Relaxed structures from a DFT study of the step O-H* + HfCl4 → O-HfCl3* + HCl on hydroxylated monoclinic ZrO2(-111), with 4.5 bridging OH per nm²

They can include metastable forms, forms that only their symmetry keeps from distorting, and reference structures, such as a clean host or a free molecule. Many lattices were held, and may come from another functional. Learned potentials proposed many of the starting structures, and made any amorphous part.

A slab (12 H, 78 O and 36 Zr atoms), relaxed in r2SCAN+rVV10 with the first 45 atoms held:
126
Lattice="11.9703 0 0 -4.9808 11.1149 0 0 0 20" pbc="T T F"
H 0.136 2.003 4.751
H 6.455 5.707 4.751
H 0.808 9.414 4.75
H 7.439 2.711 4.881
H 1.79 6.416 4.881
H -3.862 10.115 4.885
O -0.314 2.757 5.149
O 6.005 6.461 5.15
O 0.357 10.167 5.15
O 7.946 3.331 5.415
O 2.297 7.037 5.414
O -3.355 10.739 5.415
O 10.665 0.424 6.066
O 5.014 4.129 6.065
O -0.636 7.834 6.066
O 8.146 0.699 6.313
O 2.496 4.404 6.311
O -3.155 8.109 6.312
O 4.149 0.677 6.38
Zr 9.684 2.355 6.398
O -1.501 4.382 6.381
Zr 4.033 6.059 6.398
O 4.819 8.087 6.38
Zr -1.617 9.764 6.398
Zr 3.741 2.632 6.796
Zr -1.91 6.337 6.796
Zr 4.411 10.042 6.796
Zr 6.226 0.108 6.851
O 1.751 2.014 6.925
Zr 0.575 3.813 6.85
O 8.07 5.719 6.928
Zr 6.894 7.518 6.851
O 2.42 9.424 6.928
Zr 0.501 0.4 7.155
Zr 6.821 4.106 7.155
Zr 1.17 7.811 7.155
O 5.89 2.14 7.493
O 0.24 5.845 7.493
O 6.559 9.55 7.493
O -0.659 2.231 7.776
O 5.661 5.936 7.777
O 0.01 9.641 7.777
O 8.57 3.07 7.991
O 2.919 6.775 7.991
O -2.731 10.48 7.991
O 3.795 3.012 8.74
O -1.855 6.716 8.74
O 4.465 10.422 8.74
O 6.683 0.195 9.07
O 1.033 3.9 9.069
O 7.353 7.605 9.07
O 0.239 0.313 9.297
O 6.559 4.018 9.297
O 0.909 7.723 9.297
Zr 5.558 2.03 9.596
Zr -0.092 5.735 9.595
Zr 6.228 9.44 9.596
O 4.243 0.462 9.764
O -1.407 4.167 9.764
O 4.913 7.872 9.764
Zr -0.285 2.34 9.922
Zr 6.034 6.045 9.922
Zr 0.384 9.75 9.922
Zr 8.615 3.554 10.014
Zr 2.965 7.259 10.015
Zr -2.685 10.963 10.014
O 9.739 1.724 10.17
O 4.088 5.429 10.17
O -1.562 9.134 10.17
Zr 8.422 0.157 10.339
Zr 2.772 3.862 10.339
Zr -2.879 7.567 10.339
O 1.772 1.873 10.636
O 8.092 5.578 10.636
O 2.442 9.283 10.637
O 7.298 1.991 10.866
O 1.648 5.696 10.865
O -4.003 9.401 10.866
O 4.535 2.879 11.195
O -1.115 6.583 11.194
O 5.205 10.288 11.195
O -0.232 2.83 11.951
O 6.088 6.535 11.951
O 0.437 10.24 11.952
O 8.99 3.657 12.149
O 3.34 7.362 12.15
O -2.31 11.067 12.149
O 8.09 0.045 12.444
O 2.44 3.75 12.444
O -3.211 7.455 12.444
Zr 1.519 1.776 12.776
Zr 7.839 5.481 12.776
Zr 2.189 9.186 12.777
O 0.263 0.172 13.01
O 6.583 3.877 13.01
O 0.933 7.582 13.011
Zr 7.759 2.081 13.083
Zr 4.594 3.255 13.135
Zr 2.109 5.786 13.083
Zr -1.056 6.96 13.135
Zr -3.541 9.491 13.083
Zr 5.264 10.664 13.136
Zr -1.358 3.535 13.546
Zr 4.962 7.24 13.546
Zr -0.688 10.945 13.546
O 5.836 1.488 13.624
O 9.832 1.51 13.553
O 0.186 5.193 13.626
O 4.182 5.215 13.553
O -1.469 8.92 13.554
O 6.506 8.898 13.626
O 3.317 1.758 13.872
O -2.333 5.463 13.873
O 3.986 9.168 13.873
O 0.387 2.557 14.518
O 6.707 6.262 14.518
O 1.057 9.968 14.519
O 8.645 3.135 14.787
O 2.995 6.839 14.787
O -2.656 10.545 14.787
H 0.897 3.182 15.045
H 7.217 6.887 15.045
H 1.567 10.593 15.045
H 1.873 0.184 15.184
H 8.193 3.889 15.184
H 2.543 7.593 15.184

A slab (12 H, 78 O and 36 Zr atoms), relaxed in rev-vdW-DF2 with the first 45 atoms held:
126
Lattice="11.9703 0 0 -4.9808 11.1149 0 0 0 20" pbc="T T F"
H 0.136 2.003 4.751
H 6.455 5.707 4.751
H 0.808 9.414 4.75
H 7.439 2.711 4.881
H 1.79 6.416 4.881
H -3.862 10.115 4.885
O -0.314 2.757 5.149
O 6.005 6.461 5.15
O 0.357 10.167 5.15
O 7.946 3.331 5.415
O 2.297 7.037 5.414
O -3.355 10.739 5.415
O 10.665 0.424 6.066
O 5.014 4.129 6.065
O -0.636 7.834 6.066
O 8.146 0.699 6.313
O 2.496 4.404 6.311
O -3.155 8.109 6.312
O 4.149 0.677 6.38
Zr 9.684 2.355 6.398
O -1.501 4.382 6.381
Zr 4.033 6.059 6.398
O 4.819 8.087 6.38
Zr -1.617 9.764 6.398
Zr 3.741 2.632 6.796
Zr -1.91 6.337 6.796
Zr 4.411 10.042 6.796
Zr 6.226 0.108 6.851
O 1.751 2.014 6.925
Zr 0.575 3.813 6.85
O 8.07 5.719 6.928
Zr 6.894 7.518 6.851
O 2.42 9.424 6.928
Zr 0.501 0.4 7.155
Zr 6.821 4.106 7.155
Zr 1.17 7.811 7.155
O 5.89 2.14 7.493
O 0.24 5.845 7.493
O 6.559 9.55 7.493
O -0.659 2.231 7.776
O 5.661 5.936 7.777
O 0.01 9.641 7.777
O 8.57 3.07 7.991
O 2.919 6.775 7.991
O -2.731 10.48 7.991
O 3.793 3.01 8.748
O -1.857 6.715 8.748
O 4.463 10.42 8.748
O 6.688 0.196 9.075
O 1.038 3.901 9.074
O 7.357 7.606 9.075
O 0.238 0.312 9.307
O 6.558 4.017 9.307
O 0.908 7.722 9.307
Zr 5.56 2.029 9.601
Zr -0.09 5.734 9.601
Zr 6.23 9.439 9.601
O 4.242 0.461 9.774
O -1.408 4.166 9.774
O 4.912 7.871 9.774
Zr -0.281 2.341 9.935
Zr 6.039 6.046 9.935
Zr 0.388 9.751 9.935
Zr 8.612 3.549 10.026
Zr 2.962 7.254 10.026
Zr -2.688 10.959 10.026
O 9.741 1.72 10.182
O 4.09 5.425 10.182
O -1.56 9.13 10.182
Zr 8.422 0.153 10.357
Zr 2.771 3.858 10.357
Zr -2.879 7.563 10.357
O 1.775 1.871 10.652
O 8.095 5.576 10.652
O 2.444 9.281 10.652
O 7.296 1.989 10.886
O 1.646 5.694 10.887
O -4.005 9.399 10.886
O 4.538 2.873 11.212
O -1.113 6.578 11.212
O 5.207 10.283 11.212
O -0.232 2.829 11.972
O 6.087 6.534 11.972
O 0.437 10.239 11.972
O 8.997 3.659 12.17
O 3.347 7.364 12.171
O -2.304 11.068 12.17
O 8.091 0.041 12.468
O 2.441 3.746 12.468
O -3.209 7.451 12.468
Zr 1.522 1.774 12.801
Zr 7.842 5.479 12.801
Zr 2.191 9.184 12.801
O 0.264 0.17 13.037
O 6.584 3.875 13.037
O 0.934 7.58 13.036
Zr 7.765 2.08 13.11
Zr 2.115 5.785 13.11
Zr -3.535 9.49 13.11
Zr 4.594 3.248 13.159
Zr -1.056 6.952 13.159
Zr 5.263 10.658 13.158
O 9.836 1.507 13.582
Zr -1.354 3.534 13.581
O 4.185 5.212 13.582
Zr 4.966 7.239 13.581
O -1.465 8.917 13.582
Zr -0.684 10.944 13.581
O 5.839 1.483 13.658
O 0.189 5.188 13.657
O 6.508 8.893 13.658
O 3.315 1.755 13.914
O -2.335 5.46 13.914
O 3.985 9.166 13.914
O 0.39 2.551 14.556
O 6.709 6.256 14.556
O 1.059 9.96 14.556
O 8.649 3.126 14.826
O 2.999 6.832 14.826
O -2.652 10.537 14.826
H 0.907 3.178 15.094
H 7.226 6.883 15.093
H 1.576 10.587 15.094
H 1.872 0.184 15.228
H 8.193 3.889 15.229
H 2.543 7.595 15.229

A slab (12 H, 78 O and 36 Zr atoms), relaxed in PBEsol with the first 45 atoms held:
126
Lattice="11.9703 0 0 -4.9808 11.1149 0 0 0 20" pbc="T T F"
H 0.136 2.003 4.751
H 6.455 5.707 4.751
H 0.808 9.414 4.75
H 7.439 2.711 4.881
H 1.79 6.416 4.881
H -3.862 10.115 4.885
O -0.314 2.757 5.149
O 6.005 6.461 5.15
O 0.357 10.167 5.15
O 7.946 3.331 5.415
O 2.297 7.037 5.414
O -3.355 10.739 5.415
O 10.665 0.424 6.066
O 5.014 4.129 6.065
O -0.636 7.834 6.066
O 8.146 0.699 6.313
O 2.496 4.404 6.311
O -3.155 8.109 6.312
O 4.149 0.677 6.38
Zr 9.684 2.355 6.398
O -1.501 4.382 6.381
Zr 4.033 6.059 6.398
O 4.819 8.087 6.38
Zr -1.617 9.764 6.398
Zr 3.741 2.632 6.796
Zr -1.91 6.337 6.796
Zr 4.411 10.042 6.796
Zr 6.226 0.108 6.851
O 1.751 2.014 6.925
Zr 0.575 3.813 6.85
O 8.07 5.719 6.928
Zr 6.894 7.518 6.851
O 2.42 9.424 6.928
Zr 0.501 0.4 7.155
Zr 6.821 4.106 7.155
Zr 1.17 7.811 7.155
O 5.89 2.14 7.493
O 0.24 5.845 7.493
O 6.559 9.55 7.493
O -0.659 2.231 7.776
O 5.661 5.936 7.777
O 0.01 9.641 7.777
O 8.57 3.07 7.991
O 2.919 6.775 7.991
O -2.731 10.48 7.991
O 3.792 3 8.736
O -1.857 6.705 8.736
O 4.462 10.41 8.736
O 6.682 0.195 9.062
O 1.032 3.9 9.062
O 7.352 7.605 9.062
O 0.243 0.312 9.288
O 6.562 4.017 9.288
O 0.912 7.722 9.288
Zr 5.56 2.023 9.581
Zr -0.09 5.728 9.581
Zr 6.229 9.433 9.581
O 4.246 0.46 9.766
O -1.404 4.165 9.766
O 4.916 7.87 9.766
Zr -0.282 2.341 9.912
Zr 6.038 6.046 9.912
Zr 0.388 9.751 9.912
Zr 8.614 3.55 10.003
Zr 2.963 7.255 10.004
Zr -2.687 10.96 10.003
O 9.737 1.724 10.148
O 4.087 5.429 10.148
O -1.563 9.134 10.149
Zr 8.424 0.162 10.333
Zr 2.773 3.867 10.333
Zr -2.877 7.572 10.333
O 1.773 1.873 10.624
O 8.093 5.578 10.624
O 2.443 9.283 10.624
O 7.302 1.991 10.853
O 1.651 5.696 10.853
O -3.999 9.401 10.853
O 4.545 2.893 11.173
O -1.106 6.598 11.173
O 5.214 10.303 11.174
O -0.236 2.814 11.931
O 6.084 6.519 11.931
O 0.433 10.224 11.931
O 8.986 3.655 12.128
O 3.336 7.36 12.128
O -2.314 11.064 12.128
O 8.093 0.043 12.429
O 2.442 3.748 12.429
O -3.208 7.453 12.429
Zr 1.522 1.774 12.753
Zr 7.841 5.479 12.753
Zr 2.191 9.184 12.753
O 0.273 0.172 13.028
O 6.592 3.877 13.028
O 0.942 7.582 13.028
Zr 7.774 2.086 13.062
Zr 4.601 3.247 13.109
Zr 2.124 5.791 13.062
Zr -1.049 6.952 13.109
Zr -3.527 9.496 13.062
Zr 5.271 10.657 13.109
O 9.836 1.506 13.521
Zr -1.356 3.532 13.521
O 4.186 5.211 13.522
Zr 4.964 7.237 13.521
O -1.465 8.916 13.522
Zr -0.687 10.942 13.521
O 5.843 1.488 13.598
O 0.193 5.193 13.598
O 6.513 8.898 13.599
O 3.325 1.751 13.84
O -2.325 5.456 13.84
O 3.995 9.161 13.84
O 0.391 2.574 14.485
O 6.711 6.279 14.485
O 1.061 9.984 14.485
O 8.685 3.131 14.757
O 3.035 6.836 14.757
O -2.616 10.541 14.757
H 0.896 3.258 14.96
H 7.216 6.964 14.96
H 1.566 10.669 14.96
H 1.917 0.204 15.139
H 8.237 3.909 15.139
H 2.587 7.614 15.14

A slab (3 Cl, 11 H, 1 Hf, 78 O and 36 Zr atoms), relaxed in r2SCAN+rVV10 with the first 45 atoms held:
129
Lattice="11.9703 0 0 -4.9808 11.1149 0 0 0 23" pbc="T T F"
H 0.136 2.003 4.751
H 6.455 5.707 4.751
H 0.808 9.414 4.75
H 7.439 2.71 4.881
H 1.79 6.416 4.881
H -3.862 10.115 4.885
O -0.314 2.757 5.149
O 6.005 6.461 5.15
O 0.357 10.167 5.15
O 7.946 3.331 5.415
O 2.297 7.037 5.414
O -3.355 10.739 5.415
O 10.665 0.424 6.066
O 5.014 4.129 6.065
O -0.636 7.834 6.066
O 8.146 0.699 6.313
O 2.496 4.404 6.311
O -3.154 8.109 6.312
O 4.15 0.677 6.38
Zr 9.684 2.355 6.398
O -1.501 4.382 6.381
Zr 4.033 6.059 6.398
O 4.819 8.087 6.38
Zr -1.617 9.764 6.398
Zr 3.741 2.632 6.796
Zr 0.575 3.813 6.85
Zr -1.91 6.337 6.796
Zr 4.411 10.042 6.796
Zr 6.226 0.108 6.851
O 1.75 2.014 6.925
O 8.07 5.719 6.928
Zr 6.894 7.518 6.851
O 2.42 9.424 6.928
Zr 0.501 0.4 7.155
Zr 6.821 4.106 7.155
Zr 1.17 7.811 7.155
O 5.89 2.14 7.493
O 0.24 5.845 7.493
O 6.559 9.55 7.493
O -0.659 2.231 7.776
O 5.661 5.936 7.777
O 0.01 9.641 7.777
O 8.57 3.07 7.991
O 2.919 6.775 7.991
O -2.731 10.48 7.99
O -1.844 6.71 8.748
O 4.481 10.471 8.714
O 3.792 3.026 8.755
O 6.669 0.201 9.052
O 1.045 3.905 9.084
O 7.351 7.587 9.055
O 0.242 0.315 9.287
O 6.572 4.037 9.291
O 0.909 7.719 9.298
Zr 5.529 2.057 9.615
Zr -0.08 5.728 9.614
Zr 6.217 9.431 9.59
O -1.408 4.173 9.746
O 4.9 7.873 9.721
O 4.241 0.467 9.769
Zr -0.251 2.322 9.906
Zr 6.027 6.047 9.923
Zr 0.39 9.747 9.891
Zr 8.627 3.576 10.004
Zr 2.961 7.274 10.021
Zr -2.69 10.974 10.01
O 9.765 1.741 10.242
O 4.084 5.449 10.191
O -1.551 9.127 10.179
Zr 8.412 0.158 10.283
Zr -2.872 7.556 10.328
Zr 2.788 3.85 10.412
O 1.816 1.872 10.648
O 2.425 9.316 10.637
O 8.095 5.584 10.664
O 7.305 2.016 10.829
O -4.011 9.364 10.81
O 1.653 5.706 10.9
O 5.095 10.21 11.146
O -1.104 6.592 11.243
O 4.589 2.929 11.251
O -0.107 3.023 11.863
O 6.115 6.611 11.936
O 0.455 10.267 11.924
O -2.327 10.989 12.11
O 8.997 3.7 12.196
O 3.308 7.418 12.153
O 8.148 0.131 12.411
O 0.12 0.257 12.458
O 2.455 3.752 12.524
O -3.184 7.503 12.455
Zr 1.537 1.704 12.849
Zr 7.818 5.54 12.814
Zr 2.186 9.263 12.841
Zr 7.826 2.113 12.99
Zr -3.661 9.537 12.987
Zr 5.246 10.775 13.048
O 6.635 3.887 13.091
Zr 2.135 5.842 13.092
O 0.894 7.682 13.095
Zr -1.092 7.039 13.186
Zr 4.592 3.313 13.265
Zr -1.161 3.668 13.37
Zr -0.693 10.875 13.442
O 4.188 5.299 13.482
Zr 4.951 7.338 13.52
O 6.428 9.008 13.491
O 5.869 1.474 13.634
O 9.866 1.712 13.631
O 0.187 5.297 13.584
O 3.397 1.663 13.713
O -1.629 9.04 13.765
O 3.994 9.264 13.847
O -2.327 5.464 13.883
O 0.392 2.625 14.455
O 6.656 6.36 14.495
O 1.228 10.249 14.482
O -3.56 11.073 14.494
O 3.052 6.918 14.773
H 0.242 1.935 15.111
H 6.439 5.672 15.141
O 7.864 1.972 15.151
H 2.626 7.64 15.251
H -2.965 11.066 15.257
Hf 6.237 0.793 15.613
H 8.721 1.806 15.554
Cl 5.134 3.143 15.979
Cl -0.984 11.09 16.272
Cl 7.53 0.014 17.452

A slab (3 Cl, 11 H, 1 Hf, 78 O and 36 Zr atoms), relaxed in rev-vdW-DF2 with the first 45 atoms held:
129
Lattice="11.9703 0 0 -4.9808 11.1149 0 0 0 23" pbc="T T F"
H 0.136 2.003 4.751
H 6.455 5.707 4.751
H 0.808 9.414 4.75
H 7.439 2.71 4.881
H 1.79 6.416 4.881
H -3.862 10.115 4.885
O -0.314 2.757 5.149
O 6.005 6.461 5.15
O 0.357 10.167 5.15
O 7.946 3.331 5.415
O 2.297 7.037 5.414
O -3.355 10.739 5.415
O 10.665 0.424 6.066
O 5.014 4.129 6.065
O -0.636 7.834 6.066
O 8.146 0.699 6.313
O 2.496 4.404 6.311
O -3.154 8.109 6.312
O 4.15 0.677 6.38
Zr 9.684 2.355 6.398
O -1.501 4.382 6.381
Zr 4.033 6.059 6.398
O 4.819 8.087 6.38
Zr -1.617 9.764 6.398
Zr 3.741 2.632 6.796
Zr 0.575 3.813 6.85
Zr -1.91 6.337 6.796
Zr 4.411 10.042 6.796
Zr 6.226 0.108 6.851
O 1.75 2.014 6.925
O 8.07 5.719 6.928
Zr 6.894 7.518 6.851
O 2.42 9.424 6.928
Zr 0.501 0.4 7.155
Zr 6.821 4.106 7.155
Zr 1.17 7.811 7.155
O 5.89 2.14 7.493
O 0.24 5.845 7.493
O 6.559 9.55 7.493
O -0.659 2.231 7.776
O 5.661 5.936 7.777
O 0.01 9.641 7.777
O 8.57 3.07 7.991
O 2.919 6.775 7.991
O -2.731 10.48 7.99
O 4.476 10.466 8.723
O 3.789 3.026 8.763
O -1.847 6.708 8.756
O 6.673 0.203 9.058
O 1.05 3.907 9.09
O 7.354 7.588 9.061
O 0.239 0.313 9.297
O 6.569 4.035 9.301
O 0.907 7.717 9.308
Zr 5.529 2.057 9.622
Zr -0.081 5.728 9.621
Zr 6.217 9.43 9.595
O 4.897 7.871 9.73
O 4.238 0.466 9.778
O -1.409 4.171 9.757
Zr -0.247 2.324 9.916
Zr 6.031 6.048 9.935
Zr 0.392 9.748 9.902
Zr 8.622 3.568 10.015
Zr 2.956 7.267 10.033
Zr -2.695 10.968 10.022
O 4.084 5.444 10.203
O -1.552 9.124 10.188
Zr 8.411 0.156 10.303
O 9.766 1.737 10.252
Zr -2.874 7.552 10.347
Zr 2.787 3.846 10.432
O 1.815 1.868 10.663
O 8.095 5.58 10.678
O 2.425 9.312 10.651
O -4.016 9.361 10.832
O 7.301 2.012 10.851
O 1.649 5.703 10.923
O 5.095 10.204 11.165
O 4.588 2.921 11.27
O -1.102 6.588 11.264
O -0.112 3.018 11.883
O 0.452 10.265 11.942
O 6.111 6.608 11.956
O -2.324 10.988 12.131
O 8.999 3.698 12.216
O 3.309 7.419 12.175
O 8.143 0.125 12.438
O 0.118 0.251 12.484
O -3.185 7.499 12.48
O 2.451 3.745 12.551
Zr 7.816 5.536 12.838
Zr 1.536 1.699 12.876
Zr 2.183 9.259 12.864
Zr 7.824 2.11 13.022
Zr -3.661 9.536 13.018
O 6.631 3.883 13.117
Zr 2.135 5.841 13.12
O 0.891 7.679 13.127
Zr 5.24 10.767 13.075
Zr -1.097 7.031 13.214
Zr 4.586 3.305 13.292
Zr -1.162 3.662 13.403
O 4.187 5.296 13.508
O 6.425 9 13.524
Zr -0.69 10.871 13.475
O 0.187 5.291 13.618
Zr 4.949 7.334 13.555
O 5.867 1.468 13.665
O 9.864 1.705 13.666
O 3.393 1.656 13.758
O -1.633 9.035 13.807
O -2.332 5.457 13.922
O 3.988 9.261 13.891
O 0.393 2.622 14.494
O 6.657 6.354 14.532
O 1.223 10.239 14.518
O -3.568 11.071 14.533
O 3.054 6.904 14.816
H 0.244 1.919 15.153
O 7.86 1.988 15.191
H 6.444 5.661 15.189
H 2.624 7.636 15.297
H -2.956 11.066 15.298
H 8.728 1.82 15.597
Hf 6.234 0.787 15.662
Cl 5.122 3.144 16.008
Cl -0.99 11.083 16.327
Cl 7.547 0.007 17.491

A slab (3 Cl, 11 H, 1 Hf, 78 O and 36 Zr atoms), relaxed in PBEsol with the first 45 atoms held:
129
Lattice="11.9703 0 0 -4.9808 11.1149 0 0 0 23" pbc="T T F"
H 0.136 2.003 4.751
H 6.455 5.707 4.751
H 0.808 9.414 4.75
H 7.439 2.71 4.881
H 1.79 6.416 4.881
H -3.862 10.115 4.885
O -0.314 2.757 5.149
O 6.005 6.461 5.15
O 0.357 10.167 5.15
O 7.946 3.331 5.415
O 2.297 7.037 5.414
O -3.355 10.739 5.415
O 10.665 0.424 6.066
O 5.014 4.129 6.065
O -0.636 7.834 6.066
O 8.146 0.699 6.313
O 2.496 4.404 6.311
O -3.154 8.109 6.312
O 4.15 0.677 6.38
Zr 9.684 2.355 6.398
O -1.501 4.382 6.381
Zr 4.033 6.059 6.398
O 4.819 8.087 6.38
Zr -1.617 9.764 6.398
Zr 3.741 2.632 6.796
Zr 0.575 3.813 6.85
Zr -1.91 6.337 6.796
Zr 4.411 10.042 6.796
Zr 6.226 0.108 6.851
O 1.75 2.014 6.925
O 8.07 5.719 6.928
Zr 6.894 7.518 6.851
O 2.42 9.424 6.928
Zr 0.501 0.4 7.155
Zr 6.821 4.106 7.155
Zr 1.17 7.811 7.155
O 5.89 2.14 7.493
O 0.24 5.845 7.493
O 6.559 9.55 7.493
O -0.659 2.231 7.776
O 5.661 5.936 7.777
O 0.01 9.641 7.777
O 8.57 3.07 7.991
O 2.919 6.775 7.991
O -2.731 10.48 7.99
O 3.787 3.013 8.75
O -1.849 6.698 8.744
O 4.475 10.455 8.711
O 6.665 0.199 9.045
O 7.346 7.586 9.049
O 1.041 3.903 9.074
O 0.241 0.312 9.279
O 6.574 4.034 9.282
O 0.91 7.717 9.289
Zr 5.527 2.051 9.6
Zr -0.084 5.722 9.599
Zr 6.214 9.422 9.575
O 4.899 7.869 9.726
O 4.243 0.464 9.773
O -1.407 4.169 9.753
Zr -0.248 2.322 9.891
Zr 6.028 6.045 9.914
Zr 0.39 9.747 9.881
Zr 8.623 3.567 9.996
Zr 2.956 7.266 10.01
Zr -2.694 10.967 10.001
O 9.762 1.739 10.217
O 4.08 5.446 10.17
O -1.557 9.126 10.155
Zr 8.41 0.161 10.277
Zr -2.876 7.56 10.324
Zr 2.786 3.851 10.405
O 1.811 1.867 10.635
O 2.42 9.313 10.628
O 8.092 5.58 10.653
O 7.305 2.011 10.813
O -4.014 9.364 10.799
O 1.652 5.702 10.885
O 5.098 10.223 11.125
O 4.589 2.938 11.226
O -1.099 6.609 11.22
O -0.113 3 11.848
O 6.107 6.598 11.918
O 0.441 10.239 11.914
O 3.297 7.409 12.133
O -2.335 10.982 12.091
O 8.992 3.691 12.184
O 8.143 0.124 12.395
O -3.189 7.499 12.437
O 0.115 0.24 12.47
O 2.452 3.745 12.504
Zr 1.536 1.691 12.826
Zr 7.815 5.532 12.793
Zr 2.173 9.252 12.819
Zr 7.823 2.107 12.975
Zr -3.668 9.538 12.975
Zr 5.233 10.761 13.027
O 6.634 3.881 13.077
Zr 2.136 5.84 13.07
O 0.896 7.668 13.109
Zr 4.588 3.303 13.234
Zr -1.096 7.026 13.157
Zr -1.162 3.655 13.348
Zr -0.706 10.86 13.427
O 0.184 5.283 13.547
O 4.182 5.29 13.458
Zr 4.943 7.328 13.495
O 6.419 9 13.474
O 5.865 1.474 13.598
O 9.856 1.702 13.618
O 3.399 1.654 13.679
O -1.639 9.031 13.744
O -2.322 5.459 13.847
O 3.985 9.25 13.819
O 0.382 2.609 14.426
O 6.642 6.346 14.463
O 1.22 10.247 14.456
O -3.54 11.078 14.473
O 3.073 6.901 14.747
H 0.231 1.886 15.063
O 7.856 1.962 15.125
H 6.4 5.63 15.086
H 2.644 7.648 15.206
H -2.903 11.079 15.222
H 8.734 1.781 15.504
Hf 6.22 0.797 15.581
Cl 5.12 3.124 15.934
Cl -1.003 11.082 16.224
Cl 7.463 0.057 17.459
